Relaxed structures: Fm-3m CaO(100) on Cm AlGa3N4(010) [wurtzite (11-20)]

10 cells of CaO(100) on 2 of AlGa3N4(010), with [021] along [101]; the film is strained by +2.2% and −4.1% in the plane and +0.7% along its normal. The learned potential PET-MAD placed the film on the substrate, for up to three pairs of terminations. DFT then relaxed up to 6 Å on each side of the interface, with the rest of the substrate held and the rest of the film rigid, and the same atoms of each slab alone.

The interface (24 Al, 80 Ca, 72 Ga, 96 N and 80 O atoms), relaxed in r2SCAN+rVV10:
352
Lattice="0.0009 10.2742 0 -10.9508 0 0 0 0 50.4" pbc="T T F"
N -10.074 0.645 6.869
N -4.598 0.645 6.869
N -10.047 5.853 6.911
N -4.572 5.853 6.911
N -8.239 8.364 6.924
N -2.763 8.364 6.924
N -8.195 3.216 6.977
N -2.72 3.216 6.977
Ga -9.868 2.449 7.133
Ga -4.393 2.449 7.133
Ga -8.413 5.029 7.118
Ga -2.938 5.029 7.118
Ga -8.393 10.172 7.121
Ga -2.918 10.172 7.121
Al -9.858 7.612 7.152
Al -4.383 7.612 7.152
Ga -5.501 0.002 8.437
Ga -0.025 0.002 8.437
Ga -5.489 5.155 8.438
Ga -0.014 5.155 8.438
Ga -7.281 7.72 8.448
Ga -1.806 7.72 8.448
N -7.305 0.691 8.477
N -1.829 0.691 8.477
Al -7.286 2.589 8.469
Al -1.81 2.589 8.469
N -5.515 3.203 8.487
N -0.04 3.203 8.487
N -7.301 5.781 8.479
N -1.826 5.781 8.479
N -10.914 8.324 8.502
N -5.439 8.324 8.502
Ga -8.213 0.014 10.094
Ga -2.738 0.014 10.094
N -10.051 0.633 10.058
N -4.576 0.633 10.058
Ga -10.031 2.582 10.095
Ga -4.556 2.582 10.095
N -8.167 3.173 10.076
N -2.692 3.173 10.076
Ga -8.22 5.136 10.088
Ga -2.744 5.136 10.088
N -10.042 5.814 10.063
N -4.567 5.814 10.063
Al -10.029 7.716 10.094
Al -4.553 7.716 10.094
N -8.237 8.336 10.07
N -2.762 8.336 10.07
N -7.292 0.689 11.651
N -1.817 0.689 11.651
Al -7.297 2.587 11.651
Al -1.822 2.587 11.651
N -5.51 3.205 11.651
N -0.035 3.205 11.651
Ga -10.941 5.158 11.651
Ga -5.465 5.158 11.651
N -7.299 5.774 11.651
N -1.823 5.774 11.651
Ga -7.298 7.718 11.651
Ga -1.823 7.718 11.651
N -10.909 8.312 11.651
N -5.434 8.312 11.651
Ga -5.475 10.273 11.651
Ga 0.001 10.273 11.651
Ga -8.204 0.021 13.232
Ga -2.728 0.021 13.232
N -10.037 0.637 13.232
N -4.562 0.637 13.232
Ga -10.037 2.581 13.232
Ga -4.561 2.581 13.232
N -8.172 3.175 13.232
N -2.697 3.175 13.232
Ga -8.213 5.136 13.232
Ga -2.737 5.136 13.232
N -10.03 5.827 13.232
N -4.554 5.827 13.232
Al -10.035 7.724 13.232
Al -4.559 7.724 13.232
N -8.247 8.342 13.232
N -2.772 8.342 13.232
N -7.292 0.689 14.813
N -1.817 0.689 14.813
Al -7.297 2.587 14.813
Al -1.822 2.587 14.813
N -5.51 3.205 14.813
N -0.035 3.205 14.813
Ga -10.941 5.158 14.813
Ga -5.465 5.158 14.813
N -7.299 5.774 14.813
N -1.823 5.774 14.813
Ga -7.298 7.718 14.813
Ga -1.823 7.718 14.813
N -10.909 8.312 14.813
N -5.434 8.312 14.813
Ga -5.475 10.273 14.813
Ga 0.001 10.273 14.813
Ga -8.204 0.021 16.394
Ga -2.728 0.021 16.394
N -10.037 0.637 16.394
N -4.562 0.637 16.394
Ga -10.037 2.581 16.394
Ga -4.561 2.581 16.394
N -8.172 3.175 16.394
N -2.697 3.175 16.394
Ga -8.213 5.136 16.394
Ga -2.737 5.136 16.394
N -10.03 5.827 16.394
N -4.554 5.827 16.394
Al -10.035 7.724 16.394
Al -4.559 7.724 16.394
N -8.247 8.342 16.394
N -2.772 8.342 16.394
N -7.292 0.689 17.974
N -1.817 0.689 17.974
Al -7.297 2.587 17.974
Al -1.822 2.587 17.974
N -5.51 3.205 17.974
N -0.035 3.205 17.974
Ga -10.941 5.158 17.974
Ga -5.465 5.158 17.974
N -7.299 5.774 17.974
N -1.823 5.774 17.974
Ga -7.298 7.718 17.974
Ga -1.823 7.718 17.974
N -10.909 8.312 17.974
N -5.434 8.312 17.974
Ga -5.475 10.273 17.974
Ga 0.001 10.273 17.974
N -10.029 0.647 19.53
N -2.713 3.188 19.522
N -4.55 5.832 19.532
N -8.255 8.352 19.534
Ga -8.194 0.032 19.556
Ga -2.74 0.014 19.555
N -4.57 0.631 19.58
Ga -10.027 2.592 19.557
Ga -4.572 2.573 19.554
N -8.166 3.174 19.571
Ga -8.223 5.131 19.558
Ga -2.73 5.147 19.554
N -10.037 5.816 19.581
Al -10.041 7.715 19.556
Al -4.549 7.734 19.553
N -2.759 8.339 19.572
N -7.284 0.689 21.128
N -1.843 0.681 21.137
Al -1.817 2.586 21.051
N -5.499 3.202 21.136
N -0.021 3.201 21.137
Ga -5.488 5.154 21.063
N -7.33 5.77 21.146
N -1.815 5.781 21.127
Ga -7.288 7.717 21.068
N -10.904 8.308 21.135
N -5.424 8.317 21.125
Ga -0.015 10.273 21.065
Ga -5.475 0 21.191
Al -7.29 2.589 21.173
Ga -10.942 5.153 21.189
Ga -1.817 7.722 21.175
N -10.002 0.683 22.61
N -2.704 3.184 22.624
N -4.529 5.861 22.611
Ga -8.195 0.049 22.726
Ga -4.542 2.526 22.732
Ga -2.733 5.164 22.715
Al -10.027 7.673 22.734
Al -4.529 7.766 22.741
N -8.261 8.346 22.66
Ga -9.986 2.628 22.765
N -8.144 3.193 22.791
Ga -8.267 5.117 22.784
N -2.747 8.348 22.797
Ga -2.782 10.271 22.774
N -4.612 0.605 22.862
N -10.086 5.788 22.864
Al -1.579 2.401 23.834
Ga -5.536 4.978 23.895
Ga -7.094 7.529 23.887
Ga -0.083 10.111 23.898
N -1.715 0.661 24.241
N -10.857 8.319 24.25
N -5.487 8.358 24.23
N -7.457 0.772 24.288
N -5.404 3.188 24.281
N -0.058 3.22 24.295
N -7.2 5.733 24.276
N -2.018 5.842 24.31
Al -7.176 2.6 24.398
Ga -0.322 5.065 24.427
Ga -1.718 7.718 24.39
Ga -5.802 10.197 24.425
O -7.393 2.992 26.177
O -1.853 8.121 26.325
O -0.369 5.14 26.491
O -5.838 10.264 26.484
Ca -8.343 0.862 26.6
Ca -4.757 2.073 26.577
Ca -2.866 5.992 26.612
Ca -10.257 7.224 26.582
Ca -9.381 3.976 26.671
Ca -6.201 5.084 26.746
Ca -3.89 9.104 26.67
Ca -1.586 2.96 26.839
Ca -7.076 8.098 26.84
Ca -0.707 10.226 26.762
O -10.438 1.87 26.946
O -3.727 3.989 26.909
O -4.973 7.002 26.932
O -9.212 9.139 26.905
O -2.783 0.97 26.959
O -8.265 6.113 26.962
O -8.169 0.94 29.128
O -5.004 1.99 29.12
O -9.322 4.002 29.125
Ca -3.85 4.026 29.145
O -6.088 5.002 29.136
Ca -0.541 5.077 29.127
O -2.7 6.073 29.133
O -10.475 7.128 29.127
O -3.852 9.139 29.121
Ca -9.325 9.166 29.146
O -0.608 10.144 29.142
Ca -6.014 10.211 29.123
Ca -2.785 0.944 29.175
Ca -10.405 1.936 29.173
Ca -7.153 2.977 29.195
O -1.616 3.019 29.16
Ca -8.265 6.083 29.175
Ca -4.932 7.07 29.167
Ca -1.677 8.112 29.166
O -7.094 8.158 29.158
Ca -8.231 0.936 31.548
O -2.756 0.936 31.548
O -10.421 1.963 31.548
Ca -4.946 1.963 31.548
O -7.136 2.991 31.548
Ca -1.661 2.991 31.548
Ca -9.326 4.018 31.548
O -3.851 4.018 31.548
Ca -6.041 5.046 31.548
O -0.565 5.046 31.548
O -8.231 6.073 31.548
Ca -2.756 6.073 31.548
Ca -10.421 7.101 31.548
O -4.946 7.101 31.548
Ca -7.136 8.128 31.548
O -1.66 8.128 31.548
O -9.326 9.155 31.548
Ca -3.85 9.155 31.548
O -6.04 10.183 31.548
Ca -0.565 10.183 31.548
O -8.231 0.936 33.961
Ca -2.756 0.936 33.961
Ca -10.421 1.963 33.961
O -4.946 1.963 33.961
Ca -7.136 2.991 33.961
O -1.661 2.991 33.961
O -9.326 4.018 33.961
Ca -3.851 4.018 33.961
O -6.041 5.046 33.961
Ca -0.565 5.046 33.961
Ca -8.231 6.073 33.961
O -2.756 6.073 33.961
O -10.421 7.101 33.961
Ca -4.946 7.101 33.961
O -7.136 8.128 33.961
Ca -1.66 8.128 33.961
Ca -9.326 9.155 33.961
O -3.85 9.155 33.961
Ca -6.04 10.183 33.961
O -0.565 10.183 33.961
Ca -8.231 0.936 36.373
O -2.756 0.936 36.373
O -10.421 1.963 36.373
Ca -4.946 1.963 36.373
O -7.136 2.991 36.373
Ca -1.661 2.991 36.373
Ca -9.326 4.018 36.373
O -3.851 4.018 36.373
Ca -6.041 5.046 36.373
O -0.565 5.046 36.373
O -8.231 6.073 36.373
Ca -2.756 6.073 36.373
Ca -10.421 7.101 36.373
O -4.946 7.101 36.373
Ca -7.136 8.128 36.373
O -1.66 8.128 36.373
O -9.326 9.155 36.373
Ca -3.85 9.155 36.373
O -6.04 10.183 36.373
Ca -0.565 10.183 36.373
O -8.231 0.936 38.786
Ca -2.756 0.936 38.786
Ca -10.421 1.963 38.786
O -4.946 1.963 38.786
Ca -7.136 2.991 38.786
O -1.661 2.991 38.786
O -9.326 4.018 38.786
Ca -3.851 4.018 38.786
O -6.041 5.046 38.786
Ca -0.565 5.046 38.786
Ca -8.231 6.073 38.786
O -2.756 6.073 38.786
O -10.421 7.101 38.786
Ca -4.946 7.101 38.786
O -7.136 8.128 38.786
Ca -1.66 8.128 38.786
Ca -9.326 9.155 38.786
O -3.85 9.155 38.786
Ca -6.04 10.183 38.786
O -0.565 10.183 38.786
Ca -8.23 0.934 41.187
O -2.757 0.937 41.175
O -10.423 1.964 41.175
Ca -4.945 1.961 41.187
O -7.138 2.992 41.175
Ca -1.66 2.989 41.187
Ca -9.325 4.016 41.187
O -3.852 4.019 41.175
Ca -6.04 5.043 41.187
O -0.567 5.046 41.175
O -8.232 6.074 41.175
Ca -2.754 6.071 41.187
Ca -10.42 7.098 41.187
O -4.947 7.101 41.175
Ca -7.135 8.126 41.187
O -1.662 8.129 41.175
O -9.327 9.156 41.175
Ca -3.849 9.153 41.187
O -6.042 10.184 41.175
Ca -0.564 10.181 41.187
O -8.232 0.934 43.531
O -4.946 1.961 43.531
O -1.661 2.989 43.531
O -9.326 4.016 43.531
O -6.041 5.043 43.531
O -2.756 6.071 43.531
O -10.421 7.098 43.531
O -7.136 8.126 43.531
O -3.85 9.153 43.531
O -0.565 10.181 43.531
Ca -2.755 0.933 43.566
Ca -10.421 1.961 43.566
Ca -7.135 2.988 43.566
Ca -3.85 4.016 43.566
Ca -0.564 5.043 43.566
Ca -8.23 6.071 43.566
Ca -4.945 7.098 43.566
Ca -1.659 8.125 43.566
Ca -9.325 9.153 43.566
Ca -6.039 10.18 43.566

The strained slab of Fm-3m CaO(100) alone (80 Ca and 80 O atoms), relaxed in r2SCAN+rVV10:
160
Lattice="0.0009 10.2742 0 -10.9508 0 0 0 0 30.24" pbc="T T F"
Ca -8.237 0.934 6.731
Ca -4.951 1.961 6.731
Ca -1.666 2.989 6.731
Ca -9.332 4.016 6.731
Ca -6.046 5.044 6.731
Ca -2.761 6.071 6.731
Ca -10.426 7.098 6.731
Ca -7.141 8.126 6.731
Ca -3.856 9.153 6.731
Ca -0.57 10.181 6.731
O -2.762 0.934 6.754
O -10.427 1.962 6.754
O -7.142 2.989 6.754
O -3.857 4.016 6.754
O -0.571 5.044 6.754
O -8.237 6.071 6.754
O -4.951 7.099 6.754
O -1.666 8.126 6.754
O -9.332 9.154 6.754
O -6.046 10.181 6.754
O -8.237 0.935 9.094
Ca -2.762 0.934 9.104
Ca -10.427 1.962 9.104
O -4.952 1.962 9.094
Ca -7.142 2.989 9.104
O -1.667 2.989 9.094
O -9.332 4.017 9.094
Ca -3.856 4.017 9.104
O -6.047 5.044 9.094
Ca -0.571 5.044 9.104
Ca -8.236 6.071 9.104
O -2.761 6.072 9.094
O -10.427 7.099 9.094
Ca -4.951 7.099 9.104
O -7.141 8.127 9.094
Ca -1.666 8.126 9.104
Ca -9.331 9.154 9.104
O -3.856 9.154 9.094
Ca -6.046 10.181 9.104
O -0.571 10.181 9.094
Ca -8.237 0.935 11.501
O -2.762 0.935 11.501
O -10.427 1.963 11.501
Ca -4.952 1.963 11.501
O -7.142 2.99 11.501
Ca -1.667 2.99 11.501
Ca -9.332 4.017 11.501
O -3.857 4.017 11.501
Ca -6.047 5.045 11.501
O -0.571 5.045 11.501
O -8.237 6.072 11.501
Ca -2.761 6.072 11.501
Ca -10.427 7.1 11.501
O -4.951 7.1 11.501
Ca -7.141 8.127 11.501
O -1.666 8.127 11.501
O -9.332 9.155 11.501
Ca -3.856 9.155 11.501
O -6.046 10.182 11.501
Ca -0.571 10.182 11.501
O -8.237 0.935 13.914
Ca -2.762 0.935 13.914
Ca -10.427 1.963 13.914
O -4.952 1.963 13.914
Ca -7.142 2.99 13.914
O -1.667 2.99 13.914
O -9.332 4.017 13.914
Ca -3.857 4.017 13.914
O -6.047 5.045 13.914
Ca -0.571 5.045 13.914
Ca -8.237 6.072 13.914
O -2.761 6.072 13.914
O -10.427 7.1 13.914
Ca -4.951 7.1 13.914
O -7.141 8.127 13.914
Ca -1.666 8.127 13.914
Ca -9.332 9.155 13.914
O -3.856 9.155 13.914
Ca -6.046 10.182 13.914
O -0.571 10.182 13.914
Ca -8.237 0.935 16.326
O -2.762 0.935 16.326
O -10.427 1.963 16.326
Ca -4.952 1.963 16.326
O -7.142 2.99 16.326
Ca -1.667 2.99 16.326
Ca -9.332 4.017 16.326
O -3.857 4.017 16.326
Ca -6.047 5.045 16.326
O -0.571 5.045 16.326
O -8.237 6.072 16.326
Ca -2.761 6.072 16.326
Ca -10.427 7.1 16.326
O -4.951 7.1 16.326
Ca -7.141 8.127 16.326
O -1.666 8.127 16.326
O -9.332 9.155 16.326
Ca -3.856 9.155 16.326
O -6.046 10.182 16.326
Ca -0.571 10.182 16.326
O -8.237 0.935 18.739
Ca -2.762 0.935 18.739
Ca -10.427 1.963 18.739
O -4.952 1.963 18.739
Ca -7.142 2.99 18.739
O -1.667 2.99 18.739
O -9.332 4.017 18.739
Ca -3.857 4.017 18.739
O -6.047 5.045 18.739
Ca -0.571 5.045 18.739
Ca -8.237 6.072 18.739
O -2.761 6.072 18.739
O -10.427 7.1 18.739
Ca -4.951 7.1 18.739
O -7.141 8.127 18.739
Ca -1.666 8.127 18.739
Ca -9.332 9.155 18.739
O -3.856 9.155 18.739
Ca -6.046 10.182 18.739
O -0.571 10.182 18.739
Ca -8.236 0.933 21.14
O -2.763 0.936 21.128
O -10.429 1.963 21.128
Ca -4.951 1.96 21.14
O -7.143 2.991 21.128
Ca -1.665 2.988 21.14
Ca -9.331 4.015 21.14
O -3.858 4.018 21.128
Ca -6.046 5.043 21.14
O -0.573 5.045 21.128
O -8.238 6.073 21.128
Ca -2.76 6.07 21.14
Ca -10.426 7.097 21.14
O -4.953 7.1 21.128
Ca -7.14 8.125 21.14
O -1.667 8.128 21.128
O -9.333 9.155 21.128
Ca -3.855 9.152 21.14
O -6.048 10.183 21.128
Ca -0.57 10.18 21.14
O -8.237 0.933 23.484
Ca -2.761 0.932 23.519
Ca -10.426 1.96 23.519
O -4.952 1.96 23.484
Ca -7.141 2.987 23.519
O -1.667 2.988 23.484
O -9.332 4.015 23.484
Ca -3.856 4.015 23.519
O -6.047 5.043 23.484
Ca -0.57 5.042 23.519
Ca -8.236 6.07 23.519
O -2.761 6.07 23.484
O -10.427 7.098 23.484
Ca -4.95 7.097 23.519
O -7.141 8.125 23.484
Ca -1.665 8.124 23.519
Ca -9.331 9.152 23.519
O -3.856 9.152 23.484
Ca -6.045 10.179 23.519
O -0.571 10.18 23.484
